Relaxed structures from a DFT study of the reaction C (adatom) + Si (top layer) → C (top layer) + Si (adatom) (an adatom's exchange into the top layer) on clean Si(001)-2×1, strained by +1.5% in its plane

They can include metastable forms and reference structures, such as a clean host or a free molecule. Learned potentials proposed many of the starting structures, and made any amorphous part.

A slab (CH32Si112), relaxed in r2SCAN+rVV10 with the first 64 atoms held:
145
Lattice="15.6054 0 0 0 15.6054 0 0 0 22.5" pbc="T T F"
H 1.951 0.807 6
H 5.852 0.807 6
H 9.753 0.807 6
H 13.655 0.807 6
H 1.951 3.094 6
H 5.852 3.094 6
H 9.753 3.094 6
H 13.655 3.094 6
H 1.951 4.708 6
H 5.852 4.708 6
H 9.753 4.708 6
H 13.655 4.708 6
H 1.951 6.996 6
H 5.852 6.996 6
H 9.753 6.996 6
H 13.655 6.996 6
H 1.951 8.61 6
H 5.852 8.61 6
H 9.753 8.61 6
H 13.655 8.61 6
H 1.951 10.897 6
H 5.852 10.897 6
H 9.753 10.897 6
H 13.655 10.897 6
H 1.951 12.511 6
H 5.852 12.511 6
H 9.753 12.511 6
H 13.655 12.511 6
H 1.951 14.798 6
H 5.852 14.798 6
H 9.753 14.798 6
H 13.655 14.798 6
Si 1.951 1.951 6.955
Si 5.852 1.951 6.955
Si 9.753 1.951 6.955
Si 13.655 1.951 6.955
Si 1.951 5.852 6.955
Si 5.852 5.852 6.955
Si 9.753 5.852 6.955
Si 13.655 5.852 6.955
Si 1.951 9.753 6.955
Si 5.852 9.753 6.955
Si 9.753 9.753 6.955
Si 13.655 9.753 6.955
Si 1.951 13.655 6.955
Si 5.852 13.655 6.955
Si 9.753 13.655 6.955
Si 13.655 13.655 6.955
Si 0 1.951 8.3
Si 3.901 1.951 8.3
Si 7.803 1.951 8.3
Si 11.704 1.951 8.3
Si 0 5.852 8.3
Si 3.901 5.852 8.3
Si 7.803 5.852 8.3
Si 11.704 5.852 8.3
Si 0 9.753 8.3
Si 3.901 9.753 8.3
Si 7.803 9.753 8.3
Si 11.704 9.753 8.3
Si 0 13.655 8.3
Si 3.901 13.655 8.3
Si 7.803 13.655 8.3
Si 11.704 13.655 8.3
Si 15.583 0.001 9.647
Si 11.718 3.901 9.65
Si 3.947 7.802 9.618
Si 7.777 7.802 9.621
Si 11.782 7.796 9.612
Si 15.596 7.799 9.639
Si 7.737 11.708 9.634
Si 11.724 11.712 9.638
Si 15.549 11.706 9.636
Si 3.967 15.601 9.645
Si 3.93 3.908 9.658
Si 7.757 3.904 9.652
Si 15.535 3.907 9.651
Si 3.927 11.701 9.651
Si 7.79 15.601 9.653
Si 11.74 15.603 9.662
Si 9.793 7.777 10.81
Si 1.981 0.001 10.879
Si 1.919 3.904 10.882
Si 9.735 3.887 10.909
Si 1.985 7.801 10.88
Si 1.923 11.703 10.88
Si 9.719 11.743 10.861
Si 9.761 15.591 10.938
Si 5.85 7.801 11.042
Si 13.671 0.008 11.096
Si 5.851 3.924 11.116
Si 13.612 3.918 11.116
Si 13.686 7.795 11.069
Si 5.84 11.689 11.104
Si 13.633 11.711 11.079
Si 5.886 15.591 11.102
Si 9.794 9.748 12.027
Si 1.946 1.952 12.187
Si 9.75 1.952 12.229
Si 1.949 5.853 12.193
Si 9.776 5.862 12.156
Si 1.959 9.752 12.187
Si 1.952 13.654 12.184
Si 9.727 13.628 12.257
Si 13.68 9.74 12.442
Si 5.84 1.949 12.483
Si 13.643 1.957 12.505
Si 5.869 5.912 12.498
Si 13.63 5.891 12.52
Si 5.862 9.708 12.471
Si 5.861 13.629 12.516
Si 13.662 13.656 12.487
Si 8.031 9.535 13.52
Si 7.991 6.177 13.648
Si 11.576 9.702 13.562
Si 3.777 1.851 13.713
Si 11.571 1.883 13.739
Si 7.892 2.017 13.717
Si 0.114 2.057 13.718
Si 0.111 5.758 13.722
Si 11.525 5.944 13.739
Si 3.79 5.974 13.719
Si 3.796 9.639 13.717
Si 0.12 9.85 13.709
Si 0.123 13.55 13.715
Si 3.781 13.753 13.716
Si 11.607 13.755 13.74
Si 7.898 13.43 13.812
C 8.574 7.867 14.323
Si 0.996 0.002 14.441
Si 2.913 3.915 14.437
Si 1.002 7.804 14.449
Si 2.909 11.694 14.436
Si 10.736 11.695 14.364
Si 8.78 15.534 14.477
Si 10.853 3.918 14.658
Si 8.589 4.081 14.69
Si 10.518 7.911 14.714
Si 8.549 11.4 15.016
Si 3.224 0.001 15.128
Si 11.006 0.002 15.081
Si 0.683 3.907 15.127
Si 3.228 7.808 15.146
Si 0.679 11.697 15.125
Si 8.708 8.555 16.128
